Relaxed structures from a DFT study of these cases:
- the reaction Cu* + en(g) → Cu(en)* (en = ethylenediamine) at a top Cu atom (originally bonded to 4 Cl) on CuCl2(001)
- the reaction Cu(en)* + 2 Cl* → Cu vacancy + CuCl2(en)(g) (en = ethylenediamine) at a top Cu atom (originally bonded to 4 Cl) on CuCl2(001)
- the reaction Cu* + 2 Cl* → Cu vacancy + CuCl2(g) at a top Cu atom (originally bonded to 4 Cl) on CuCl2(001)
- the reaction Cu* + 2 Cl* + en(g) → Cu vacancy + CuCl2(en)(g) (en = ethylenediamine) at a top Cu atom (originally bonded to 4 Cl) on CuCl2(001)
- the etch reaction CuCl2(s) + en(g) → CuCl2(en)(g) (en = ethylenediamine) of bulk CuCl2 (C2/m)
- a top Cu atom (originally bonded to 4 Cl) carrying 1 en (en = ethylenediamine) on CuCl2(001)

They can include metastable forms and reference structures, such as a clean host or a free molecule. Learned potentials proposed many of the starting structures, and made any amorphous part.

A slab (C2Cl60Cu30H8N2, net moment 30 μB), relaxed in r2SCAN+rVV10 with the first 30 atoms held:
102
Lattice="13.0369 0 0 -2.5868 12.7777 0 0 0 27.5" pbc="T T F"
Cl 9.778 0.508 6
Cl 6.129 1.36 6
Cl 2.48 2.212 6.001
Cl 11.868 3.064 6
Cl 8.219 3.916 6
Cl 4.57 4.767 6.001
Cl 0.921 5.619 6
Cl 10.309 6.471 6
Cl 6.66 7.323 6.001
Cl 3.011 8.175 6
Cl -0.638 9.027 6
Cl 8.75 9.879 6
Cl 5.101 10.73 6
Cl 1.452 11.582 6
Cl -2.197 12.434 6.001
Cu 4.473 0.582 7.36
Cu 0.824 1.434 7.36
Cu 10.212 2.286 7.36
Cu 6.563 3.138 7.36
Cu 2.914 3.989 7.36
Cu -0.735 4.841 7.36
Cu 8.653 5.693 7.36
Cu 5.004 6.545 7.36
Cu 1.355 7.397 7.36
Cu 10.743 8.249 7.36
Cu 7.094 9.1 7.36
Cu 3.445 9.952 7.36
Cu -0.204 10.804 7.36
Cu 9.184 11.656 7.36
Cu 5.535 12.508 7.36
Cl 12.203 0.659 8.719
Cl 8.558 1.505 8.722
Cl 4.908 2.357 8.72
Cl 1.253 3.213 8.717
Cl 10.643 4.064 8.72
Cl 6.999 4.912 8.717
Cl 3.341 5.769 8.713
Cl -0.304 6.62 8.717
Cl 9.088 7.471 8.717
Cl 5.445 8.316 8.723
Cl 1.789 9.175 8.718
Cl -1.859 10.028 8.719
Cl 7.526 10.882 8.715
Cl 3.881 11.729 8.721
Cl 0.231 12.582 8.72
Cl 1.218 1.093 11.719
Cl 3.291 3.604 11.705
Cl -0.41 4.543 11.736
Cl 5.416 6.062 11.719
Cl 1.694 7.091 11.721
Cl 11.163 7.934 11.741
Cl 0.209 10.5 11.742
Cl 9.599 11.352 11.73
Cl 4.889 0.241 11.763
Cl 10.558 2.001 11.761
Cl 6.992 2.763 11.779
Cl 8.901 5.498 11.781
Cl 7.597 8.803 11.783
Cl 3.812 9.664 11.78
Cl 5.954 12.16 11.818
Cu 7.072 4.818 12.903
Cu 9.236 7.436 12.919
Cu 1.611 2.888 13.049
Cu 3.675 5.461 12.969
Cu 12.582 0.352 13.07
Cu 8.913 1.218 13.128
Cu 5.283 2.049 13.078
Cu 10.993 3.772 13.124
Cu 0.013 6.341 13.071
Cu 2.229 8.813 13.141
Cu -1.452 9.731 13.078
Cu 7.952 10.537 13.104
Cu 0.603 12.29 13.076
Cu 4.284 11.383 13.15
Cl -0.023 2.123 14.44
Cl 2.047 4.654 14.397
Cl 3.944 7.208 14.384
Cl 7.298 0.387 14.52
Cl 3.659 1.261 14.466
Cl 9.357 2.989 14.496
Cl 5.717 3.843 14.456
Cl 11.437 5.544 14.472
Cl 0.5 8.092 14.462
Cl 9.941 8.97 14.456
Cl -1.007 11.493 14.467
Cl 8.375 12.35 14.453
Cl 7.737 6.541 14.58
Cl 2.678 10.574 14.582
Cl 6.398 9.86 14.683
Cu 6.045 7.795 15.542
H 5.123 5.623 16.295
H 4.178 9.325 16.314
N 5.757 6.229 16.815
N 4.832 8.779 16.876
H 6.605 5.693 16.975
H 3.328 7.369 17.128
H 5.384 9.437 17.419
C 4.143 7.787 17.72
C 5.143 6.702 18.071
H 4.66 5.889 18.619
H 3.721 8.237 18.622
H 5.941 7.108 18.697

A slab (C2Cl60Cu30H8N2, net moment 30 μB), relaxed in r2SCAN+rVV10 with the first 30 atoms held:
102
Lattice="13.0369 0 0 -2.5868 12.7777 0 0 0 27.5" pbc="T T F"
Cl 9.778 0.508 6
Cl 6.129 1.36 6
Cl 2.48 2.212 6.001
Cl 11.868 3.064 6
Cl 8.219 3.916 6
Cl 4.57 4.767 6.001
Cl 0.921 5.619 6
Cl 10.309 6.471 6
Cl 6.66 7.323 6.001
Cl 3.011 8.175 6
Cl -0.638 9.027 6
Cl 8.75 9.879 6
Cl 5.101 10.73 6
Cl 1.452 11.582 6
Cl -2.197 12.434 6.001
Cu 4.473 0.582 7.36
Cu 0.824 1.434 7.36
Cu 10.212 2.286 7.36
Cu 6.563 3.138 7.36
Cu 2.914 3.989 7.36
Cu -0.735 4.841 7.36
Cu 8.653 5.693 7.36
Cu 5.004 6.545 7.36
Cu 1.355 7.397 7.36
Cu 10.743 8.249 7.36
Cu 7.094 9.1 7.36
Cu 3.445 9.952 7.36
Cu -0.204 10.804 7.36
Cu 9.184 11.656 7.36
Cu 5.535 12.508 7.36
Cl 12.208 0.653 8.723
Cl 8.561 1.503 8.723
Cl 4.909 2.355 8.72
Cl 1.251 3.212 8.716
Cl 10.646 4.062 8.72
Cl 7.006 4.908 8.712
Cl 3.332 5.773 8.706
Cl -0.31 6.625 8.713
Cl 9.087 7.474 8.721
Cl 5.444 8.318 8.723
Cl 1.786 9.181 8.715
Cl -1.855 10.027 8.723
Cl 7.533 10.876 8.723
Cl 3.881 11.731 8.72
Cl 0.234 12.579 8.724
Cl 3.292 3.555 11.644
Cl 5.492 5.941 11.574
Cl 1.642 7.151 11.639
Cl 1.224 1.062 11.735
Cl 10.592 2.015 11.749
Cl -0.394 4.565 11.702
Cl 3.764 9.772 11.743
Cl 4.873 0.228 11.818
Cl 6.985 2.778 11.788
Cl 8.999 5.449 11.781
Cl 11.063 7.993 11.825
Cl 0.18 10.488 11.838
Cl 9.565 11.332 11.818
Cl 5.974 12.206 11.8
Cl 7.459 8.829 12.037
Cu 3.784 5.411 12.865
Cu 1.628 2.907 13.021
Cu 7.175 4.783 12.978
Cu 9.223 7.351 13.046
Cu 12.566 0.387 13.089
Cu 8.902 1.284 13.09
Cu 5.285 2.066 13.115
Cu 10.985 3.824 13.082
Cu 0.069 6.331 13.059
Cu 2.269 8.794 13.097
Cu 4.288 11.473 13.116
Cu 0.526 12.337 13.094
Cu -1.551 9.776 13.153
Cu 7.891 10.595 13.239
Cl 4.12 7.261 14.125
Cl 2.104 4.724 14.311
Cl 0.014 2.167 14.434
Cl 7.243 0.49 14.47
Cl 3.632 1.278 14.491
Cl 9.405 2.998 14.489
Cl 5.679 3.854 14.468
Cl 11.519 5.546 14.473
Cl 0.598 8.082 14.485
Cl 8.385 12.423 14.509
Cl 7.819 6.341 14.559
Cl 9.883 8.98 14.575
Cl -1.007 11.495 14.556
Cl 2.882 10.475 14.721
Cl 6.243 10.239 15.001
Cu 4.519 9.042 15.736
H 6.075 7.177 16.089
H 2.268 8.053 16.288
H 3.589 6.238 16.654
N 5.766 7.856 16.789
N 3.073 8.239 16.89
H 6.597 8.357 17.089
C 3.609 6.979 17.455
H 2.763 8.875 17.62
C 5.035 7.23 17.906
H 5.508 6.298 18.227
H 2.994 6.612 18.28
H 5.051 7.927 18.747

A slab (C2Cl60Cu30H8N2, net moment 30 μB), relaxed in r2SCAN+rVV10 with the first 30 atoms held:
102
Lattice="13.0369 0 0 -2.5868 12.7777 0 0 0 27.5" pbc="T T F"
Cl 9.778 0.508 6
Cl 6.129 1.36 6
Cl 2.48 2.212 6.001
Cl 11.868 3.064 6
Cl 8.219 3.916 6
Cl 4.57 4.767 6.001
Cl 0.921 5.619 6
Cl 10.309 6.471 6
Cl 6.66 7.323 6.001
Cl 3.011 8.175 6
Cl -0.638 9.027 6
Cl 8.75 9.879 6
Cl 5.101 10.73 6
Cl 1.452 11.582 6
Cl -2.197 12.434 6.001
Cu 4.473 0.582 7.36
Cu 0.824 1.434 7.36
Cu 10.212 2.286 7.36
Cu 6.563 3.138 7.36
Cu 2.914 3.989 7.36
Cu -0.735 4.841 7.36
Cu 8.653 5.693 7.36
Cu 5.004 6.545 7.36
Cu 1.355 7.397 7.36
Cu 10.743 8.249 7.36
Cu 7.094 9.1 7.36
Cu 3.445 9.952 7.36
Cu -0.204 10.804 7.36
Cu 9.184 11.656 7.36
Cu 5.535 12.508 7.36
Cl 12.202 0.66 8.716
Cl 8.555 1.508 8.718
Cl 4.905 2.358 8.717
Cl 1.257 3.212 8.718
Cl 10.643 4.065 8.718
Cl 6.994 4.914 8.717
Cl 3.35 5.764 8.72
Cl -0.297 6.617 8.721
Cl 9.089 7.471 8.716
Cl 5.447 8.315 8.725
Cl 1.793 9.17 8.722
Cl -1.857 10.027 8.717
Cl 7.526 10.882 8.714
Cl 3.881 11.727 8.72
Cl 0.231 12.581 8.719
Cl 4.867 0.236 11.732
Cl 1.229 1.119 11.697
Cl 10.555 2.01 11.718
Cl 6.949 2.786 11.72
Cl -0.394 4.549 11.738
Cl 8.896 5.482 11.746
Cl 11.183 7.914 11.739
Cl 0.205 10.473 11.738
Cl 9.621 11.356 11.687
Cl 5.926 12.18 11.747
Cl 3.298 3.665 11.756
Cl 1.761 7.05 11.803
Cl 7.628 8.787 11.774
Cl 3.832 9.609 11.804
Cl 5.389 6.17 11.938
Cu 7.099 4.766 12.919
Cu 9.245 7.389 12.914
Cu 12.593 0.358 13.03
Cu 7.936 10.589 13.027
Cu 8.894 1.23 13.067
Cu 5.276 2.031 13.061
Cu 1.618 2.885 13.064
Cu 10.993 3.769 13.1
Cu 0.013 6.337 13.09
Cu 2.196 8.838 13.149
Cu -1.472 9.714 13.072
Cu 4.285 11.378 13.125
Cu 0.614 12.259 13.078
Cu 3.682 5.443 13.158
Cl 3.64 1.245 14.447
Cl -0.04 2.113 14.419
Cl 9.343 2.986 14.446
Cl 9.898 8.954 14.44
Cl -1.037 11.485 14.442
Cl 8.369 12.367 14.396
Cl 7.273 0.417 14.456
Cl 5.727 3.783 14.452
Cl 2.018 4.607 14.476
Cl 11.418 5.538 14.462
Cl 0.485 8.094 14.478
Cl 6.264 9.999 14.507
Cl 2.627 10.617 14.521
Cl 7.743 6.447 14.567
Cl 3.891 7.122 14.744
Cu 5.992 7.834 15.071
H 6.618 5.451 16.746
H 4.986 5.206 16.804
H 5.679 9.354 16.937
N 5.951 8.375 16.993
H 6.921 8.373 17.303
N 5.823 5.332 17.358
H 4.117 7.523 17.523
C 5.096 7.669 17.981
C 5.695 6.33 18.391
H 6.683 6.492 18.836
H 4.968 8.307 18.862
H 5.063 5.937 19.195

A slab (C2Cl60Cu30H8N2, net moment 30 μB), relaxed in r2SCAN+rVV10 with the first 30 atoms held:
102
Lattice="13.0369 0 0 -2.5868 12.7777 0 0 0 27.5" pbc="T T F"
Cl 9.778 0.508 6
Cl 6.129 1.36 6
Cl 2.48 2.212 6.001
Cl 11.868 3.064 6
Cl 8.219 3.916 6
Cl 4.57 4.767 6.001
Cl 0.921 5.619 6
Cl 10.309 6.471 6
Cl 6.66 7.323 6.001
Cl 3.011 8.175 6
Cl -0.638 9.027 6
Cl 8.75 9.879 6
Cl 5.101 10.73 6
Cl 1.452 11.582 6
Cl -2.197 12.434 6.001
Cu 4.473 0.582 7.36
Cu 0.824 1.434 7.36
Cu 10.212 2.286 7.36
Cu 6.563 3.138 7.36
Cu 2.914 3.989 7.36
Cu -0.735 4.841 7.36
Cu 8.653 5.693 7.36
Cu 5.004 6.545 7.36
Cu 1.355 7.397 7.36
Cu 10.743 8.249 7.36
Cu 7.094 9.1 7.36
Cu 3.445 9.952 7.36
Cu -0.204 10.804 7.36
Cu 9.184 11.656 7.36
Cu 5.535 12.508 7.36
Cl 12.205 0.657 8.721
Cl 8.557 1.507 8.72
Cl 4.904 2.36 8.717
Cl 1.257 3.211 8.721
Cl 10.649 4.061 8.72
Cl 6.995 4.915 8.715
Cl 3.343 5.768 8.715
Cl -0.3 6.618 8.721
Cl 9.087 7.472 8.715
Cl 5.444 8.317 8.723
Cl 1.787 9.175 8.718
Cl -1.861 10.029 8.717
Cl 7.526 10.884 8.715
Cl 3.878 11.732 8.718
Cl 0.229 12.583 8.719
Cl 4.835 0.273 11.728
Cl 6.942 2.783 11.72
Cl 9.025 5.389 11.67
Cl 11.171 7.942 11.719
Cl 3.78 9.676 11.739
Cl 0.169 10.508 11.73
Cl 1.203 1.126 11.763
Cl 10.588 1.98 11.758
Cl 3.299 3.649 11.774
Cl -0.361 4.532 11.76
Cl 5.418 6.086 11.786
Cl 1.769 7.058 11.776
Cl 7.63 8.785 11.774
Cl 9.594 11.349 11.767
Cl 5.944 12.172 11.775
Cu 7.172 4.746 12.854
Cu 9.288 7.334 12.851
Cu 12.577 0.35 13.113
Cu 8.922 1.209 13.105
Cu 5.266 2.049 13.071
Cu 1.631 2.908 13.116
Cu 10.999 3.773 13.105
Cu 3.747 5.486 13.094
Cu 0.064 6.319 13.103
Cu 2.182 8.869 13.102
Cu -1.485 9.73 13.072
Cu 7.89 10.536 13.089
Cu 4.254 11.405 13.101
Cu 0.608 12.271 13.096
Cl 7.833 6.364 14.377
Cl 7.265 0.422 14.463
Cl 3.646 1.261 14.471
Cl -0.016 2.119 14.487
Cl 9.376 2.968 14.481
Cl 5.766 3.802 14.474
Cl 2.099 4.682 14.479
Cl 11.467 5.524 14.479
Cl 0.506 8.098 14.463
Cl 9.92 8.906 14.466
Cl 6.153 9.904 14.54
Cl 2.571 10.667 14.468
Cl -1.036 11.477 14.47
Cl 8.343 12.314 14.474
Cl 4.027 7.305 14.556
Cu 6.046 7.833 15.468
H 5.651 5.444 16.229
H 8.372 8.237 16.344
N 5.772 6.299 16.773
N 7.478 8.412 16.802
H 7.424 9.414 16.954
H 7.738 5.728 17.133
H 4.901 6.456 17.272
C 6.932 6.219 17.68
C 7.334 7.636 18.048
H 6.715 5.629 18.573
H 8.252 7.637 18.64
H 6.548 8.107 18.642

A molecule (C2Cl2CuH8N2, net moment 1 μB), relaxed in r2SCAN+rVV10:
15
C2Cl2CuH8N2
Cu -0.762 -0.22 1.579
Cl -1.341 -2.284 1.486
Cl -0.55 1.737 2.431
N -1.367 0.334 -0.371
C -0.234 -0.057 -1.221
C 1.082 0.302 -0.538
N 1.183 -0.387 0.756
H -2.214 -0.155 -0.629
H -1.538 1.333 -0.397
H -0.268 0.415 -2.208
H -0.292 -1.139 -1.359
H 1.109 1.374 -0.336
H 1.913 0.06 -1.207
H 1.418 -1.367 0.65
H 1.861 0.054 1.363

A molecule (C2Cl2CuH8N2, net moment 1 μB), relaxed in r2SCAN+rVV10:
15
C2Cl2CuH8N2
Cu 0.568 1.567 -0.032
Cl 1.694 2.622 1.509
Cl 0.374 3.03 -1.638
N 0.874 -0.184 1.009
C 0.268 -1.329 0.313
C -1.058 -0.866 -0.272
N -0.812 0.384 -1.004
H 0.469 -0.016 1.924
H 1.872 -0.276 1.155
H 0.945 -1.621 -0.492
H 0.124 -2.197 0.96
H -1.76 -0.644 0.535
H -1.5 -1.648 -0.894
H -0.412 0.234 -1.925
H -1.645 0.943 -1.148
